Relaxed structures from a DFT study of gaseous V(OH)3; name: trihydroxovanadium

They can include metastable forms and fragments. An ion may have rearranged or come apart. Learned potentials proposed many of the starting structures.

The neutral form of V(OH)3 (3 H, 3 O and 1 V atoms, triplet), relaxed in ωB97X-D3(BJ):
7
pbc="F F F"
V 0.073 -0.281 -0.038
O 0.183 0.182 -1.756
H -0.361 0.249 -2.539
O -1.505 -0.334 0.832
H -2.055 0.385 1.146
O 1.531 -0.431 1.007
H 2.133 0.231 1.348

The cation of V(OH)3 (3 H, 3 O and 1 V atoms, charge +1, doublet), relaxed in ωB97X-D3(BJ):
7
pbc="F F F"
V 0.005 0.055 0.001
O -0.244 0.108 -1.666
H -0.048 0.079 -2.612
O -1.314 0.072 1.053
H -2.235 0.073 1.346
O 1.568 -0.125 0.614
H 2.268 -0.261 1.265

The anion of V(OH)3 (3 H, 3 O and 1 V atoms, charge -1, quartet), relaxed in ωB97X-D3(BJ):
7
pbc="F F F"
V 0.02 0.243 0.213
O -1.731 0.843 -0.264
H -2.192 0.348 -0.945
O 0.237 -0.998 1.651
H 0.223 -1.932 1.43
O 1.553 0.981 -0.658
H 1.891 0.515 -1.427
